Relaxed structures from a DFT study of randomly placed Si vacancies in Pd2Si (P-62m); 5.8 per 100 lattice sites, or 17% of the Si sites

They can include metastable forms, forms that only their symmetry keeps from distorting, and reference structures, such as a clean host or a free molecule. Many lattices were held, and may come from another functional. Learned potentials proposed many of the starting structures, and made any amorphous part.

A periodic cell (126 Pd and 52 Si atoms), relaxed in PBEsol with the lattice free:
178
Lattice="-0.0672 -10.9558 6.9623 -9.5088 5.4263 6.9726 -9.5463 -5.5277 -10.4298" pbc="T T T"
Si -9.709 -5.529 -8.532
Si -9.592 -9.203 -6.86
Si -6.386 -3.694 -6.887
Pd -8.732 -6.942 -6.85
Pd -8.787 -4.076 -6.848
Pd -11.166 -5.595 -6.663
Pd -6.95 -5.63 -5.307
Pd -10.98 -3.363 -5.273
Pd -7.692 -8.851 -5.17
Pd -10.265 -11.047 -5.119
Pd -10.749 -7.842 -5.116
Pd -13.435 -5.467 -5.132
Pd -14.202 -2.29 -5.096
Pd -8.754 -4.131 -3.885
Si -9.577 -1.821 -3.911
Pd -11.952 -1.279 -3.876
Si -6.377 -3.629 -3.803
Si -12.751 -7.361 -3.613
Si -6.368 -7.388 -3.588
Pd -11.2 -5.539 -3.569
Si -12.71 -3.655 -3.582
Pd -11.937 -12.49 -3.369
Pd -8.071 -10.978 -3.389
Pd -11.996 -9.597 -3.362
Si -9.57 -9.146 -3.36
Pd -8.703 -6.905 -3.425
Si -3.214 -1.805 -3.402
Pd -15.086 -4.172 -3.285
Si -15.871 -1.909 -3.266
Pd -18.271 -1.575 -3.299
Si -9.596 -12.832 -3.184
Pd -10.764 -3.088 -2.141
Pd -7.525 -2.276 -2.004
Si -9.545 -5.219 -1.856
Pd -7.073 -5.154 -1.859
Pd -4.662 -3.31 -1.932
Pd -13.745 -2.326 -1.761
Si -12.529 -0.163 -1.825
Pd -7.479 -13.306 -1.75
Pd -10.291 -10.972 -1.672
Si -6.315 -11.005 -1.731
Pd -7.464 -8.765 -1.738
Pd -4.667 -7.705 -1.748
Pd -10.88 -7.618 -1.712
Pd -13.371 -5.876 -1.739
Pd -11.048 -14.36 -1.569
Pd -14.173 -8.88 -1.587
Pd -17.14 -3.426 -1.566
Pd -16.578 -0.07 -1.638
Si -12.784 -11.068 -1.545
Si -15.856 -5.663 -1.548
Si -9.554 -9.126 -0.183
Pd -8.674 -6.794 -0.198
Pd -8.049 -11.056 -0.119
Pd -4.948 -5.47 -0.069
Pd -11.236 -5.241 -0.149
Pd -8.936 -3.667 -0.05
Si -6.47 -3.545 -0.075
Pd -14.283 -0.117 -0.114
Pd -2.598 -3.802 0.025
Si -15.809 -1.996 0.037
Pd -11.628 -1.59 -0.033
Pd -5.306 -1.465 -0.026
Pd -7.991 -0.323 -0.041
Pd -1.782 -0.22 0.016
Pd -5.556 -12.388 0.123
Pd -11.968 -9.497 0.071
Pd -17.566 -5.592 0.141
Pd -14.934 -4.171 0.059
Pd -11.941 -12.353 0.226
Pd -14.403 -11.08 0.202
Pd -5.544 -9.656 0.155
Si -6.34 -7.404 0.209
Si -12.722 -7.235 0.163
Si -15.934 -9.216 0.263
Pd -15.11 -6.963 0.345
Pd -7.858 -8.841 1.527
Pd -7.708 -13.087 1.624
Pd -4.348 -7.711 1.632
Pd -10.696 -7.597 1.638
Si -9.572 -5.404 1.613
Pd -7.086 -5.315 1.571
Pd -3.761 -10.938 1.726
Pd -10.144 -10.76 1.663
Si -3.276 -5.483 1.696
Pd -13.838 -2.299 1.722
Si -12.612 -0.178 1.653
Pd -13.864 2.036 1.663
Pd -13.991 -8.95 1.828
Pd -13.196 -5.402 1.752
Pd -7.445 -2.295 1.832
Si -6.284 -0.156 1.769
Pd -10.143 -0.02 1.754
Pd -16.658 -11.181 1.864
Pd -17.458 -7.717 1.896
Pd -10.973 -3.363 1.903
Pd -4.643 -3.403 1.85
Pd -1.278 -2.233 1.891
Pd -3.771 0.011 1.914
Pd -5.571 -12.302 3.199
Pd -8.004 -10.977 3.327
Pd -5.747 -9.385 3.301
Si -12.789 -7.322 3.313
Pd -15.149 -6.946 3.265
Pd -15.048 -4.197 3.349
Pd -11.871 -9.488 3.443
Si -15.981 -9.208 3.378
Si -9.484 -9.107 3.413
Si -3.357 -9.139 3.361
Pd -8.508 -6.925 3.394
Si -9.548 -1.905 3.358
Pd -14.364 -0.114 3.421
Si -9.527 1.757 3.449
Pd -2.4 -6.937 3.508
Pd -4.985 -5.759 3.476
Pd -8.694 -4.133 3.462
Pd -2.451 -4.083 3.538
Si -3.179 -1.805 3.543
Pd -8.032 -0.088 3.531
Pd -11.898 1.386 3.456
Pd -5.534 1.366 3.497
Pd -14.445 -11.01 3.584
Pd -18.385 -9.669 3.624
Pd -11.146 -5.599 3.564
Si -6.354 -3.802 3.568
Pd -11.888 -1.448 3.614
Si -12.715 -3.727 3.692
Pd -5.515 -1.498 3.657
Pd -10.15 -11.039 5.051
Si -6.392 -11.019 5.104
Pd -3.953 -10.81 5.118
Pd -13.983 -8.75 5.205
Pd -10.594 -7.788 5.224
Pd -13.412 -5.696 5.161
Si -9.443 -5.594 5.243
Pd -10.653 -3.301 5.179
Pd -10.641 3.128 5.197
Pd -7.72 -8.903 5.267
Pd -1.401 -8.844 5.306
Pd -4.398 -7.84 5.289
Si -3.277 -5.59 5.262
Pd -7.01 -5.496 5.329
Pd -4.535 -3.484 5.271
Pd -7.734 -2.208 5.263
Si -6.409 0.037 5.301
Si -12.757 0.056 5.269
Pd -10.219 0.113 5.32
Pd -7.617 2.16 5.295
Pd -11.859 -9.614 6.872
Si -9.492 -9.331 6.946
Si -12.715 -7.332 6.944
Pd -11.227 -5.469 6.854
Pd -11.947 -1.526 6.859
Pd -5.592 -1.518 6.933
Pd -5.599 -9.634 7.008
Si -6.37 -7.406 6.961
Pd -8.729 -4.084 7.041
Si -6.39 -3.729 7.014
Si -9.611 -1.867 6.991
Si -3.229 -9.252 7.105
Pd -8.686 -6.99 7.089
Pd -4.866 -5.583 7.07
Pd -8.064 -0.043 7.095
Si -9.671 1.781 7.079
Pd -7.714 -8.988 8.689
Pd -10.925 -7.666 8.675
Si -9.659 -5.487 8.719
Pd -10.803 -3.3 8.742
Pd -10.298 -0.02 8.728
Pd -4.489 -7.727 8.772
Pd -7.01 -5.434 8.81
Pd -7.552 -2.263 8.84
Si -6.379 -7.373 10.413
Pd -8.727 -6.982 10.378
Pd -11.237 -5.541 10.522
Pd -8.751 -4.117 10.546
Si -9.564 -1.863 10.482
Si -9.609 -5.609 12.28

A periodic cell (126 Pd and 52 Si atoms), relaxed in PBEsol with the lattice free:
178
Lattice="-9.4117 5.4262 -7.1291 -6.2759 -10.8716 -3.5774 -6.2749 0.0127 14.2686" pbc="T T T"
Si -15.687 -5.395 -8.91
Pd -13.992 -1.993 -8.888
Pd -13.208 -5.572 -8.821
Si -12.558 -3.635 -7.32
Pd -11.857 -1.4 -7.188
Pd -11.051 -5.464 -7.108
Pd -14.885 -3.96 -7.142
Pd -11.683 1.409 -7.115
Si -12.626 -7.314 -6.927
Si -9.417 1.846 -6.6
Pd -10.558 -7.737 -5.397
Si -9.372 -5.512 -5.364
Pd -13.159 -5.307 -5.423
Pd -10.641 -3.313 -5.37
Pd -13.88 -2.049 -5.369
Pd -10.05 -0.263 -5.419
Pd -7.331 2.256 -5.355
Pd -10.871 3.412 -5.379
Si -15.623 -5.492 -5.338
Si -12.524 0.061 -5.318
Pd -8.346 -4.092 -3.691
Pd -7.966 0.079 -3.665
Si -6.209 -7.222 -3.608
Pd -14.655 -6.872 -3.587
Pd -8.563 -6.888 -3.564
Pd -11.031 -5.598 -3.602
Pd -14.781 -4.013 -3.606
Si -9.308 -1.881 -3.586
Si -15.658 -1.77 -3.551
Pd -11.718 -1.483 -3.61
Pd -5.435 -1.513 -3.623
Pd -8.712 3.875 -3.551
Si -9.566 -9.038 -3.515
Pd -17.275 -5.393 -3.482
Si -12.442 -3.727 -3.482
Pd -14.097 0.067 -3.507
Pd -11.37 1.335 -3.502
Pd -5.47 1.325 -3.515
Si -12.413 3.534 -3.406
Pd -10.522 -3.239 -1.889
Pd -7.581 -2.216 -1.869
Pd -7.558 -8.687 -1.756
Pd -6.892 -5.568 -1.753
Pd -19.52 -5.413 -1.841
Si -15.521 -5.413 -1.788
Pd -13.078 -5.448 -1.777
Si -9.341 -5.322 -1.767
Si -3.285 -5.307 -1.849
Pd -16.757 -3.187 -1.772
Pd -4.319 -3.073 -1.761
Pd -13.81 -2.149 -1.824
Pd -7.576 2.008 -1.79
Pd -13.578 2.136 -1.752
Pd -10.57 -7.561 -1.68
Pd -9.939 -0.307 -1.714
Si -6.335 -0.174 -1.747
Si -12.356 -0.114 -1.733
Pd -3.897 0.024 -1.656
Pd -10.663 3.297 -1.641
Si -12.459 -7.122 -0.075
Pd -17.307 -5.348 -0.1
Si -3.214 -1.789 -0.062
Si -9.255 1.762 -0.066
Pd -7.911 -10.839 0.031
Pd -14.831 -6.842 0.014
Pd -14.631 -4.029 0.043
Pd -8.45 -3.893 0.047
Si -15.65 -1.835 -0.026
Pd -14.131 0.005 -0.027
Pd -1.665 0.076 -0.044
Si -9.438 -9.011 0.082
Si -6.247 -7.09 0.077
Pd -8.598 -6.758 0.1
Pd -11.029 -5.162 0.063
Pd -4.859 -5.118 0.061
Si -18.873 -3.563 0.108
Pd -11.75 -1.665 0.073
Pd -5.613 -1.638 0.143
Pd -7.948 -0.208 0.075
Pd -11.565 1.314 0.056
Pd -5.641 1.485 0.081
Si -12.485 3.586 0.066
Pd -19.491 -5.52 1.668
Pd -16.868 -3.152 1.676
Si -12.494 -0.082 1.74
Pd -16.438 0.051 1.733
Pd -13.779 2.155 1.696
Pd -7.483 -8.687 1.813
Pd -13.801 -8.633 1.813
Pd -10.721 -7.504 1.791
Si -15.71 -5.379 1.767
Pd -13.961 -2.059 1.832
Pd -3.819 0.074 1.773
Pd -10.525 3.263 1.763
Pd -13.159 -5.621 1.883
Pd -6.913 -5.406 1.916
Si -9.391 -5.301 1.863
Pd -4.159 -3.147 1.948
Si -6.328 -0.056 1.879
Pd -9.945 -0.04 1.945
Pd -7.703 2.024 1.879
Pd -10.427 -3.115 1.956
Pd -7.641 -2.188 2.069
Si -12.52 -3.651 3.271
Si -12.546 3.684 3.446
Pd -11.844 -9.516 3.47
Si -9.482 -9.06 3.523
Pd -17.453 -5.211 3.513
Pd -14.886 -3.981 3.53
Si -6.227 -3.571 3.48
Si -15.856 -1.768 3.528
Pd -18.234 -1.436 3.496
Pd -11.77 1.466 3.497
Pd -14.91 3.984 3.48
Pd -14.995 -6.9 3.613
Pd -8.614 -6.873 3.612
Pd -11.81 -1.397 3.567
Pd -14.273 0.075 3.552
Pd -5.499 1.47 3.626
Si -15.835 1.82 3.621
Si -9.388 1.781 3.647
Si -12.598 -7.281 3.684
Pd -11.028 -5.484 3.677
Pd -5.323 -1.342 3.688
Pd -8.617 -4.139 3.853
Si -9.385 -1.848 3.895
Pd -7.804 -0.027 3.861
Pd -10.905 -3.272 5.246
Pd -13.927 -8.905 5.278
Pd -10.615 -7.745 5.305
Si -15.812 -5.387 5.293
Pd -13.27 -5.367 5.268
Pd -7.291 -2.319 5.271
Pd -16.456 -0.062 5.275
Si -12.619 0.053 5.328
Pd -10.135 0.066 5.258
Pd -13.772 2.272 5.324
Pd -10.737 3.383 5.299
Pd -17.141 -7.533 5.35
Pd -6.852 -5.514 5.376
Pd -16.902 -3.164 5.356
Pd -13.893 -2.103 5.366
Pd -3.712 0.112 5.401
Si -12.564 -7.255 6.887
Pd -11.03 -5.445 6.855
Pd -8.749 -3.912 6.929
Pd -7.961 -0.254 6.919
Pd -14.914 -6.936 6.973
Pd -8.642 -6.782 7.044
Si -6.332 -3.652 7.037
Pd -5.396 -1.413 6.998
Si -9.351 1.667 6.999
Pd -11.814 -9.504 7.054
Pd -14.853 -4.047 7.131
Si -12.521 -3.586 7.126
Si -15.721 -1.81 7.078
Pd -11.654 -1.348 7.073
Pd -14.231 0.11 7.113
Pd -11.71 1.464 7.071
Si -12.532 3.726 7.101
Pd -14.882 4.045 7.189
Pd -13.146 -5.642 8.731
Pd -13.776 -8.699 8.849
Pd -10.823 -7.483 8.777
Si -9.515 -5.302 8.806
Pd -10.813 -3.263 8.776
Pd -7.426 -2.37 8.789
Pd -13.83 -2.1 8.82
Si -6.44 -0.142 8.79
Si -12.482 -0.032 8.905
Pd -9.995 0.154 8.857
Pd -11.194 -5.199 10.647
Pd -8.762 -3.835 10.646
Pd -11.599 -9.42 10.676
Pd -8.034 -0.257 10.747
Si -9.395 1.668 10.739
Si -6.286 -0.012 12.467
Pd -7.396 -2.258 12.568

A periodic cell (126 Pd and 52 Si atoms), relaxed in PBEsol with the lattice free:
178
Lattice="-9.4441 5.5084 3.5943 -0.0919 10.8057 -10.7006 -9.3253 -5.3431 -10.7199" pbc="T T T"
Si -9.335 5.439 -19.523
Si -12.604 7.232 -18.056
Pd -11.264 5.167 -17.88
Pd -15.048 7.419 -17.855
Pd -8.887 6.635 -17.546
Si -12.386 3.785 -16.159
Pd -6.703 6.213 -16.248
Si -15.635 9.262 -16.174
Pd -13.234 5.997 -16.108
Pd -13.364 8.76 -16.104
Pd -10.021 3.484 -16.033
Pd -10.811 7.565 -15.959
Pd -16.407 11.512 -15.928
Pd -7.73 8.817 -15.826
Pd -11.832 1.914 -14.485
Si -9.237 1.894 -14.387
Pd -14.378 4.134 -14.378
Pd -8.733 6.708 -14.365
Pd -15.038 7.452 -14.355
Pd -7.898 4.043 -14.283
Pd -17.416 9.513 -14.311
Pd -14.392 10.589 -14.336
Pd -11.348 5.21 -14.205
Si -12.574 7.327 -14.209
Si -6.31 7.306 -14.214
Si -18.727 7.372 -14.183
Pd -11.696 9.534 -14.159
Si -9.415 9.044 -14.068
Pd -5.329 9.487 -14.072
Pd -10.079 0.251 -12.786
Si -12.469 0.084 -12.553
Pd -10.242 3.182 -12.647
Pd -14.035 2.068 -12.532
Si -12.54 3.818 -12.468
Si -9.401 5.418 -12.533
Pd -13.506 5.96 -12.487
Pd -17.029 7.461 -12.482
Pd -7.584 8.55 -12.492
Si -15.753 9.419 -12.507
Si -12.73 11.041 -12.472
Pd -10.259 11.095 -12.463
Pd -7.643 2.037 -12.362
Pd -4.631 7.431 -12.391
Pd -10.711 7.545 -12.439
Pd -13.546 8.709 -12.382
Pd -13.769 13.21 -12.409
Pd -6.949 5.656 -12.267
Si -3.271 9.072 -11.002
Pd -7.955 10.911 -10.968
Pd -5.576 9.54 -10.859
Pd -8.621 -3.794 -10.82
Pd -11.357 -1.206 -10.765
Pd -8.151 -0.321 -10.765
Pd -11.792 1.752 -10.836
Si -6.354 3.643 -10.766
Pd -11.329 5.205 -10.786
Pd -17.217 5.391 -10.799
Si -9.439 1.69 -10.723
Si -15.609 1.976 -10.709
Pd -14.522 4.136 -10.709
Si -9.435 9.135 -10.694
Pd -14.44 10.762 -10.667
Si -9.566 12.675 -10.747
Pd -14.062 0.109 -10.649
Pd -5.602 1.399 -10.595
Pd -8.706 3.986 -10.616
Pd -8.782 6.864 -10.569
Pd -15.069 7.217 -10.585
Si -12.667 7.249 -10.576
Pd -11.746 9.531 -10.605
Pd -1.608 10.724 -10.629
Pd -5.569 12.227 -10.647
Pd -11.937 12.434 -10.551
Pd -4.776 5.417 -10.495
Si -6.33 7.304 -10.476
Pd -13.496 -2.092 -9.088
Pd -16.329 0.257 -9.079
Pd -16.795 3.285 -9.077
Pd -3.856 10.93 -9.059
Pd -7.731 12.969 -9.069
Pd -7.056 5.387 -8.952
Si -15.709 5.505 -8.97
Pd -4.27 7.855 -9.019
Pd -7.543 8.865 -9.01
Pd -10.607 -3.285 -8.892
Si -6.498 -0.143 -8.915
Si -12.455 0.157 -8.879
Pd -7.693 2.059 -8.895
Pd -4.301 3.191 -8.858
Si -9.665 5.36 -8.891
Si -2.988 5.639 -8.858
Pd -10.92 7.509 -8.866
Pd -0.982 8.537 -8.933
Si -12.696 10.908 -8.868
Pd -10.052 10.956 -8.937
Pd -7.817 -2.192 -8.76
Pd -10.049 0.335 -8.83
Pd -13.754 2.212 -8.798
Pd -13.259 5.672 -8.773
Pd -10.583 14.161 -8.837
Pd -10.801 3.188 -8.683
Pd -13.781 8.733 -8.721
Pd -4.822 5.526 -7.367
Si -6.271 7.462 -7.427
Si -6.308 3.614 -7.285
Pd -7.783 10.87 -7.264
Pd -11.558 -1.339 -7.225
Pd -14.359 -0.158 -7.153
Pd -5.53 1.35 -7.172
Si -15.701 1.828 -7.24
Pd -8.608 6.928 -7.244
Si -9.377 9.164 -7.173
Pd -11.755 12.398 -7.176
Si -9.349 12.737 -7.248
Pd -5.669 -1.572 -7.092
Pd -8.632 4.007 -7.095
Pd -15.001 4.077 -7.134
Pd -2.316 4.076 -7.137
Pd -11.706 9.565 -7.056
Pd -5.25 9.635 -7.134
Pd -8.308 14.952 -7.05
Pd -7.952 0.02 -7.005
Si -3.195 1.824 -7.029
Si -12.648 3.594 -6.987
Pd -11.137 5.474 -6.972
Pd -2.356 7.154 -6.959
Si -9.336 -1.916 -6.947
Si -9.53 1.806 -6.904
Si -12.629 7.321 -6.94
Pd -11.885 1.312 -6.778
Pd -3.756 -0.141 -5.503
Pd -4.571 3.383 -5.525
Pd -4.77 7.457 -5.49
Pd -6.912 5.445 -5.405
Si -9.347 5.539 -5.351
Si -3.221 5.476 -5.385
Pd -7.458 8.754 -5.377
Pd -7.449 2.149 -5.27
Pd -14.011 2.23 -5.34
Pd -10.687 3.324 -5.304
Pd -13.376 5.413 -5.325
Pd -0.709 5.415 -5.301
Pd -10.494 7.793 -5.333
Si -6.285 10.938 -5.33
Pd -10.015 10.952 -5.263
Pd -7.87 12.786 -5.349
Pd -9.974 -0.063 -5.211
Si -6.186 -0.022 -5.181
Pd -11.934 1.396 -3.783
Pd -11.137 5.516 -3.697
Pd -5.118 1.454 -3.608
Si -9.489 1.794 -3.618
Si -12.723 3.637 -3.641
Si -6.231 3.552 -3.597
Pd -2.479 3.915 -3.643
Pd -8.613 4.025 -3.565
Pd -4.808 5.408 -3.597
Si -6.301 7.356 -3.625
Si -0.14 3.578 -3.518
Pd -8.602 6.879 -3.493
Si -9.411 9.115 -3.391
Pd -7.764 10.759 -3.439
Pd -7.761 0.128 -3.261
Pd -1.384 2.081 -1.89
Pd -10.782 3.223 -1.92
Pd -7.28 2.396 -1.775
Si -9.634 5.413 -1.805
Pd -6.899 5.379 -1.755
Pd -10.772 7.633 -1.82
Pd -7.319 8.647 -1.798
Pd -3.65 0.231 -1.677
Pd -4.396 3.3 -1.656
Si -3.009 1.898 -0.054
Pd -8.671 4.075 -0.073
Pd -8.719 6.906 -0.124
Pd -11.234 5.351 -0.012
Si -6.287 3.634 0.157
Si -9.474 5.539 1.75
